Relaxed surfaces of Co9Si4B2 (I-42m)

Miller indices refer to the conventional cell with roughly a = 8.5 Å, c = 4.2 Å. A slab's termination, or an adsorbate's site, needn't be the most stable one. Unless it was free, the lattice is the bulk crystal's, which may come from another functional.

A (110) slab (8 B, 36 Co and 16 Si atoms, net moment 31.7 μB), relaxed in r2SCAN:
60
Lattice="4.1509 0 0 0 11.9906 0 0 0 26.0106" pbc="T T F"
Si 3.055 2.034 7.04
Si 3.055 9.957 7.04
Co 3.889 0 7.231
Co 1.022 2.282 8.262
Co 1.022 9.709 8.262
Co 3.106 3.722 8.464
Co 3.106 8.269 8.464
Si 3.125 5.995 8.739
Si 1.301 0 8.772
Co 1.045 4.712 9.194
Co 1.045 7.278 9.194
Co 3.155 1.305 9.287
Co 3.155 10.685 9.287
B 0.046 2.993 10.023
B 2.044 3.003 10.014
B 0.046 8.997 10.023
B 2.044 8.988 10.014
Co 1.073 1.287 10.757
Co 3.133 4.725 10.78
Co 3.133 7.266 10.78
Co 1.073 10.703 10.757
Si 1.186 5.995 11.117
Si 3.302 0 11.18
Co 3.097 2.241 11.697
Co 1.014 3.768 11.7
Co 1.014 8.222 11.7
Co 3.097 9.749 11.697
Co 2.067 0 13.017
Si 0.865 1.865 13.001
Si 2.941 4.13 13.009
Co 4.142 5.995 12.994
Si 2.941 7.86 13.009
Si 0.865 10.126 13.001
Co 3.089 2.227 14.311
Co 1.022 3.754 14.313
Co 1.022 8.237 14.313
Co 3.089 9.763 14.311
Si 1.227 5.995 14.83
Si 3.261 0 14.894
Co 1.058 1.271 15.231
Co 1.058 10.72 15.231
Co 3.149 4.708 15.254
Co 3.149 7.283 15.254
B 2.121 3.002 15.988
B 4.119 2.992 15.997
B 2.121 8.989 15.988
B 4.119 8.998 15.997
Co 1.079 4.69 16.724
Co 1.079 7.301 16.724
Co 3.121 1.283 16.817
Co 3.121 10.708 16.817
Si 3.376 5.995 17.239
Si 1.05 0 17.272
Co 1.031 2.274 17.547
Co 1.031 9.717 17.547
Co 3.097 3.714 17.749
Co 3.097 8.277 17.749
Co 1.813 5.995 18.779
Si 0.98 3.961 18.97
Si 0.98 8.029 18.97

A (110) slab (4 B, 18 Co and 8 Si atoms, net moment 15.5 μB), relaxed in r2SCAN with the first 12 atoms held:
30
Lattice="4.1509 0 0 2.0754 5.9953 0 0 0 24.7079" pbc="T T F"
Co 1.012 2.231 10.4
Co 3.087 3.765 10.4
Co 0 0 11.703
Si 2.934 1.863 11.703
Si 5.009 4.133 11.703
Co 1.012 2.231 13.005
Co 3.087 3.765 13.005
Si 1.217 0 13.565
Co 3.139 1.303 13.933
Co 5.215 4.693 13.933
B 2.075 2.998 14.7
B 4.151 2.998 14.7
Co 3.125 2.322 7.129
Co 5.2 3.673 7.129
Si 3.136 0 7.432
Co 1.057 1.257 7.906
Co 3.132 4.738 7.906
B 2.08 2.985 8.732
B 4.156 3.01 8.732
Co 3.138 1.267 9.482
Co 5.213 4.728 9.482
Si 1.2 0 9.84
Co 1.062 1.327 15.43
Co 3.138 4.669 15.43
Si 3.34 0 15.854
Co 3.078 2.257 16.46
Co 5.154 3.739 16.46
Co 2.016 0 17.58
Si 0.811 1.801 17.68
Si 2.887 4.194 17.68

A (001) slab (10 B, 45 Co and 20 Si atoms, net moment 40 μB), relaxed in r2SCAN with the first 22 atoms held:
75
Lattice="8.4787 0 0 0 8.4787 0 0 0 24.3972" pbc="T T F"
Si 5.556 2.922 10.303
Si 2.922 5.556 10.303
Co 0 0 11.161
B 4.239 0 11.161
B 0 4.239 11.161
Si 2.922 2.922 12.019
Si 5.556 5.556 12.019
Co 2.498 0.656 12.172
Co 4.895 1.741 12.225
Co 0.656 2.498 12.172
Co 6.738 3.583 12.225
Co 1.741 4.895 12.225
Co 7.822 5.98 12.172
Co 3.583 6.738 12.225
Co 5.98 7.822 12.172
Si 7.162 1.317 12.378
Si 1.317 7.162 12.378
B 4.239 0 13.236
B 0 4.239 13.236
Co 4.239 4.239 13.236
Si 1.317 1.317 14.095
Si 7.162 7.162 14.095
B 4.239 0 7.327
Si 7.047 1.44 7.86
Si 1.431 7.039 7.86
Co 2.515 0.598 7.992
Co 4.843 1.727 8.029
Si 2.818 2.84 7.997
Si 5.66 5.639 7.997
Co 3.636 6.752 8.029
Co 5.964 7.881 7.992
Co 0.608 2.469 8.066
Co 7.871 6.01 8.066
Co 6.659 3.594 8.153
Co 1.819 4.885 8.153
Co 0 0 8.692
B 0 4.239 8.907
Co 4.239 4.239 8.961
B 4.239 0 9.153
Si 1.362 1.361 10.012
Si 7.117 7.118 10.012
Co 6.001 0.677 10.136
Co 3.597 1.75 10.096
Co 7.803 2.492 10.124
Co 1.725 3.59 10.108
Co 6.754 4.889 10.108
Co 0.676 5.987 10.124
Co 4.882 6.729 10.096
Co 2.478 7.802 10.136
Co 3.585 1.758 14.234
Co 1.75 3.572 14.236
Co 6.729 4.906 14.236
Co 4.894 6.721 14.234
Co 5.988 0.676 14.31
Co 7.808 2.502 14.293
Co 0.671 5.977 14.293
Co 2.491 7.803 14.31
Si 5.532 2.981 14.599
Si 2.946 5.498 14.599
B 4.239 0 15.242
B 0 4.239 15.273
Co 0 0 15.442
Co 0.72 2.402 16.222
Si 2.964 2.959 16.244
Si 5.515 5.52 16.244
Co 7.758 6.076 16.222
Co 2.503 0.644 16.344
Co 5.976 7.835 16.344
Si 7.065 1.447 16.39
Co 4.814 1.696 16.404
Co 6.908 3.701 16.396
Co 1.57 4.778 16.396
Co 3.665 6.783 16.404
Si 1.414 7.032 16.39
B 4.239 0 17.07

A (321) slab (12 B, 54 Co and 24 Si atoms, net moment 47 μB), relaxed in r2SCAN with the first 30 atoms held:
90
Lattice="6.3444 0 0 2.9497 11.4937 0 0 0 25.4162" pbc="T T F"
Co 2.548 4.219 11.132
Si 4.588 5.299 11.136
B 7.14 7.42 11.102
Si 3.625 1.845 11.207
Co 8.394 9.151 11.261
Co 6.855 11.007 11.308
Co 2.729 6.678 11.547
Co 4.512 9.878 11.706
Si 0.8 2.885 11.843
Co 6.764 5.464 11.893
Co 5.191 7.405 11.992
Co 1.777 0.759 12.07
Co 4.987 3.347 12.125
B 6.461 9.093 12.125
Si 5.946 0.01 12.268
B 5.782 10.767 13.148
Co 7.534 7.566 13.178
Si 3.23 8.646 13.182
Co 4.086 1.004 13.307
Si 2.267 5.192 13.253
Co 2.548 2.86 13.355
Co 7.715 10.024 13.593
Co 6.548 1.731 13.752
Si 5.787 6.232 13.889
Co 5.406 8.811 13.939
Co 3.833 10.751 14.038
Co 6.764 4.105 14.116
B 2.154 0.946 14.171
Co 3.629 6.693 14.171
Si 4.588 3.356 14.314
Si 2.929 6.691 7.126
Co 8.372 8.868 7.083
B 3.44 0.803 7.206
Co 4.731 2.451 7.199
Co 3.147 4.315 7.307
Co 5.352 0.044 7.441
Si 3.793 10.208 7.454
Co 0.889 3.201 7.591
Co 6.076 10.276 7.713
Si 6.473 7.889 7.801
Co 1.57 0.753 7.909
B 2.819 2.381 7.926
Si 5.34 4.741 7.97
Co 7.472 5.613 8.029
Co 4.314 8.158 8.08
Si 5.975 1.932 9.041
B 2.141 4.081 9.07
Si 7.905 9.956 9.1
Co 3.925 0.859 9.151
Co 3.472 5.809 9.203
Co 8.233 7.638 9.321
Co 4.107 3.339 9.492
Co 5.857 6.521 9.634
Co 1.788 2.13 9.844
Si 5.108 11.022 9.784
Co 6.534 4.07 9.923
Co 6.085 8.903 10.02
Co 2.941 11.449 10.049
B 1.487 5.745 10.082
Si 3.914 8.162 10.242
Si 5.247 0.493 15.191
B 1.485 2.623 15.191
Si 7.282 8.547 15.301
Co 6.148 10.885 15.262
Co 2.771 4.351 15.351
Co 7.54 6.193 15.382
Co 3.41 1.852 15.606
Co 5.212 5.05 15.816
Co 1.046 0.657 15.967
Si 4.37 9.572 15.964
Co 5.877 2.614 16.08
Co 5.407 7.456 16.086
B 7.183 4.278 16.197
Co 8.535 10.108 16.32
Si 3.236 6.636 16.383
Co 1.939 2.751 17.206
Si 2.718 0.341 17.429
Si 3.924 3.84 17.412
B 6.499 6.015 17.436
Co 7.673 7.674 17.352
Co 2.003 5.203 17.626
Co 6.16 9.536 17.554
Co 4.48 1.637 17.905
Co 3.853 8.348 17.875
Co 6.19 4.007 17.969
Si 6.722 1.544 18.119
Co 4.6 5.99 18.071
B 5.789 7.57 18.064
Co 3.748 10.741 18.121
Si 8.278 9.443 18.54

A (101) slab (6 B, 27 Co and 12 Si atoms, net moment 24 μB), relaxed in r2SCAN with the first 17 atoms held:
45
Lattice="6.3444 0 0 0.6789 6.308 0 0 0 24.6272" pbc="T T F"
Co 4.567 1.762 10.161
Co 3.118 5.14 10.738
Si 0.398 2.128 10.844
Co 5.461 4.023 11.168
Co 0 0 11.358
B 3.512 3.154 11.358
Co 2.439 1.308 11.548
Si 4.865 6.14 11.872
Co 1.579 3.758 11.978
Co 4.782 1.955 12.555
Si 2.041 5.761 13.03
Co 3.888 4.374 13.079
B 2.833 2.544 13.222
Co 0.9 1.69 13.365
Si 6.064 3.676 13.414
Co 3.209 0.543 13.889
Co 1.76 3.921 14.466
Co 3.781 0.12 7.126
Si 1.67 3.352 7.359
Co 6.798 5.293 7.515
Co 1.475 1.118 7.578
Co 3.837 2.583 7.782
B 4.889 4.43 7.786
Si 5.576 1.048 8.174
Co 2.983 4.982 8.232
Co 6.135 3.159 8.699
Si 2.731 0.665 9.32
Co 5.264 5.597 9.437
B 4.193 3.763 9.487
Co 2.273 2.89 9.64
Si 1.081 4.862 9.692
Si 5.377 0.902 14.565
Co 4.11 2.798 14.871
B 2.16 1.932 15.078
Co 5.651 5.064 15.137
Co 1.06 0.064 15.23
Si 3.521 4.87 15.68
Co 6.559 2.54 15.848
Co 3.409 0.736 16.287
Si 0.841 4.585 16.684
B 1.496 1.293 16.773
Co 2.522 3.061 16.831
Co 5.869 0.49 17.025
Si 4.656 2.495 17.104
Co 2.56 5.732 17.573
